Relaxed structures: In2ZrN2S2

In In2ZrN2S2, every In atom was replaced by Sc or La. Each began in the structure of In2ZrN2S2, and the atoms and the lattice relaxed within its symmetry.

Sc2ZrN2S2 (P-6m2), held on the lattice of In2ZrN2S2, relaxed in PBE (VASP):
{"group": "P-6m2", "cell": {"a": 3.586, "c": 11.44}, "sites": [["N", "1a", 0, 0, 0], ["N", "1f", "2/3", "1/3", 0.5], ["S", "2g", 0, 0, 0.2627], ["Sc", "2h", "1/3", "2/3", 0.1267], ["Zr", "1b", 0, 0, 0.5]]}
